Relaxed surfaces of HfCa2O4 (Pbam)

Miller indices refer to the conventional cell with roughly a = 5.8 Å, b = 9.7 Å, c = 3.3 Å. A slab's termination, or an adsorbate's site, needn't be the most stable one. Unless it was free, the lattice is the bulk crystal's, which may come from another functional.

A (110) slab (24 Ca, 12 Hf and 48 O atoms), relaxed in r2SCAN:
84
Lattice="6.526 0 0 0 11.3827 0 0 0 30.9612" pbc="T T F"
Ca 1.632 8.786 7.773
O 0.1 9.889 8.769
O 3.163 9.889 8.769
Ca 4.895 5.226 8.899
O 4.895 2.68 9.198
O 1.632 2.406 9.292
Ca 4.895 11.327 9.39
Ca 1.632 0.099 9.507
O 1.632 7.57 9.544
O 4.895 7.45 9.632
O 3.363 4.858 10.335
O 6.426 4.858 10.335
Hf 0.01 2.827 10.534
Hf 3.253 2.827 10.534
Hf 3.29 8.537 10.467
Hf 6.499 8.537 10.467
O 3.303 0.772 10.871
O 6.486 0.772 10.871
O 4.895 9.652 11.256
O 1.632 9.603 11.357
Ca 1.632 5.652 11.525
O 4.895 3.027 11.938
O 1.632 3.159 11.89
Ca 4.895 5.6 11.888
O 3.272 7.356 12.113
O 6.517 7.356 12.113
Ca 1.632 0.32 12.511
Ca 4.895 0.403 12.481
Ca 1.632 8.223 13.54
Ca 4.895 8.277 13.566
O 0.017 1.311 13.877
O 3.246 1.311 13.877
O 1.632 5.481 14.117
Ca 1.632 2.992 14.209
Ca 4.895 2.953 14.248
O 4.895 5.442 14.154
O 1.632 10.398 14.545
O 4.895 10.403 14.546
O 3.264 7.766 15.177
O 6.525 7.766 15.177
Hf 0.006 0.036 15.481
Hf 3.257 0.036 15.481
Hf 0.016 5.727 15.481
Hf 3.247 5.727 15.481
O 3.264 3.688 15.784
O 6.525 3.688 15.784
O 1.632 1.057 16.416
O 4.895 1.052 16.416
Ca 4.895 8.502 16.713
O 1.632 5.974 16.844
O 4.895 6.013 16.807
Ca 1.632 8.463 16.752
O 0.017 10.144 17.084
O 3.246 10.144 17.084
Ca 1.632 3.232 17.422
Ca 4.895 3.177 17.395
Ca 1.632 11.134 18.45
Ca 4.895 11.052 18.48
O 3.272 4.099 18.848
O 6.517 4.099 18.848
O 4.895 8.428 19.023
Ca 4.895 5.855 19.073
O 1.632 8.296 19.071
Ca 1.632 5.803 19.437
O 1.632 1.851 19.604
O 4.895 1.803 19.705
O 3.303 10.683 20.09
O 6.486 10.683 20.09
Hf 0.01 8.628 20.427
Hf 3.253 8.628 20.427
Hf 3.29 2.917 20.494
Hf 6.499 2.917 20.494
O 3.363 6.596 20.626
O 6.426 6.596 20.626
O 4.895 4.005 21.329
O 1.632 3.885 21.417
Ca 1.632 11.356 21.454
Ca 4.895 0.128 21.571
O 1.632 9.049 21.669
O 4.895 8.775 21.763
Ca 4.895 6.229 22.062
O 0.1 1.566 22.192
O 3.163 1.566 22.192
Ca 1.632 2.669 23.188

A (130) slab (48 Ca, 24 Hf and 96 O atoms), relaxed in r2SCAN:
168
Lattice="9.789 0 0 0 19.7569 0 0 0 26.7285" pbc="T T F"
Ca 8.169 12.962 7.572
O 0.033 11.494 7.908
O 6.518 11.483 7.881
O 8.159 8.807 8.222
O 0.026 14.592 8.203
O 6.545 14.565 8.199
O 1.678 8.795 8.293
O 4.847 8.786 8.289
O 3.259 14.434 8.414
O 9.589 2.13 8.486
O 1.601 18.611 8.541
O 8.143 19.184 8.541
O 4.64 1.169 8.613
Ca 5.064 12.977 8.726
Ca 1.474 12.992 8.768
Ca 4.917 15.938 8.94
Ca 1.642 15.993 8.859
Hf 0.148 0.258 9.025
Hf 6.543 9.864 8.969
Hf 9.771 9.869 8.982
O 4.945 18.335 8.996
Ca 8.172 15.706 9.098
Hf 6.395 0.076 9.216
Hf 3.282 19.55 9.199
Ca 1.518 3.445 9.274
Ca 8.161 3.569 9.29
Hf 3.267 9.622 9.252
Ca 4.987 3.299 9.388
Ca 4.923 6.826 9.543
O 2.003 1.328 9.601
Ca 1.598 6.858 9.552
Ca 8.144 6.949 9.563
O 3.263 5.011 9.708
O 6.496 5.111 9.725
O 6.804 1.946 9.849
O 9.782 5.18 9.757
O 4.788 10.853 10.044
O 1.726 10.812 10.097
O 8.152 10.55 10.243
O 0.039 8.206 10.483
O 3.27 8.163 10.546
O 6.47 8.209 10.476
O 0.02 16.54 10.696
O 3.217 16.49 10.653
O 6.585 16.481 10.687
O 1.603 13.933 10.945
O 4.936 13.959 10.907
O 8.184 14.023 10.937
O 9.714 19.695 10.972
O 6.511 19.417 11.148
O 3.327 19.413 11.171
O 4.871 3.526 11.635
O 1.576 3.586 11.622
Ca 4.917 17.774 11.606
O 8.207 3.641 11.654
Ca 1.64 17.806 11.678
Ca 8.178 17.873 11.658
Ca 1.638 1.232 11.948
Ca 8.074 1.335 11.922
Hf 3.257 4.861 11.891
Hf 6.522 4.904 11.912
Hf 9.781 4.973 11.915
Ca 8.156 8.814 11.927
Hf 3.275 14.818 11.852
Hf 0.009 14.866 11.917
Hf 6.54 14.86 11.912
Ca 4.918 1.187 12.067
O 4.877 6.214 12.08
O 1.671 6.273 12.115
O 8.114 6.3 12.114
Ca 4.944 8.595 12.13
Ca 1.581 8.673 12.094
Ca 4.885 11.805 12.139
Ca 8.174 11.878 12.052
Ca 1.654 11.829 12.174
O 3.272 10.144 12.804
O 6.511 10.228 12.825
O 0.019 10.258 12.832
O 4.881 15.747 12.966
O 1.674 15.75 12.999
O 8.163 15.75 13.022
O 6.535 13.192 13.149
O 0.004 13.227 13.176
O 3.287 13.205 13.157
O 3.259 1.663 13.552
O 6.517 1.698 13.579
O 9.765 1.685 13.571
O 1.589 18.897 13.73
O 4.889 18.897 13.707
O 8.171 18.9 13.762
O 3.244 4.633 13.897
O 6.541 4.662 13.903
O 9.78 4.747 13.925
Ca 1.609 3.061 14.554
Ca 8.167 3.085 14.589
Ca 1.682 6.218 14.634
Ca 8.108 6.295 14.599
O 1.592 8.617 14.614
O 4.938 8.59 14.615
O 8.175 8.677 14.649
Ca 4.878 3.013 14.676
Ca 8.134 13.703 14.661
Hf 3.254 0.024 14.811
Hf 6.512 0.031 14.816
Ca 4.896 6.076 14.801
Hf 3.271 9.917 14.813
Hf 0.006 10.029 14.837
Hf 6.53 9.986 14.817
Ca 4.978 13.555 14.806
Ca 1.625 13.659 14.781
Hf 9.777 0.073 14.877
O 4.845 11.249 15.075
O 1.687 11.304 15.106
O 8.181 11.364 15.093
Ca 1.623 16.841 15.05
Ca 4.874 16.775 15.07
Ca 8.135 16.873 15.122
O 6.541 15.23 15.581
O 9.725 15.234 15.557
O 4.868 0.867 15.792
O 8.116 0.931 15.822
O 1.66 0.958 15.783
O 3.338 14.952 15.756
O 3.243 18.107 16.032
O 6.467 18.166 16.042
O 0.046 18.157 16.076
O 3.224 6.684 16.246
O 9.782 6.728 16.182
O 6.582 6.682 16.252
O 4.9 4.34 16.485
O 1.537 4.078 16.631
O 8.264 4.037 16.685
O 6.248 12.944 16.879
O 3.27 9.71 16.972
O 6.556 9.78 17.004
O 0 9.879 17.02
O 1.26 13.562 17.127
Ca 4.908 7.941 17.166
Ca 1.665 8.033 17.177
Ca 8.129 8.065 17.186
Ca 8.065 11.591 17.34
Ca 4.891 11.321 17.438
Hf 9.785 5.268 17.476
Ca 1.745 11.446 17.455
Hf 6.657 14.814 17.513
Hf 9.77 15.098 17.53
Ca 4.88 18.941 17.63
Hf 3.281 5.022 17.747
Hf 3.115 14.632 17.703
O 8.107 16.312 17.732
Hf 6.509 5.027 17.76
Ca 8.135 18.71 17.789
Ca 1.621 18.654 17.869
Ca 1.789 1.899 17.961
Ca 7.988 1.914 18.003
O 8.412 13.721 18.116
O 3.463 12.761 18.243
O 4.909 15.463 18.188
O 1.662 16.036 18.188
O 0.004 0.456 18.314
O 1.585 6.095 18.435
O 8.205 6.104 18.44
O 3.237 0.299 18.525
O 6.507 0.326 18.529
O 4.893 6.083 18.506
O 3.23 3.396 18.82
O 6.534 3.408 18.847
Ca 4.883 1.928 19.157
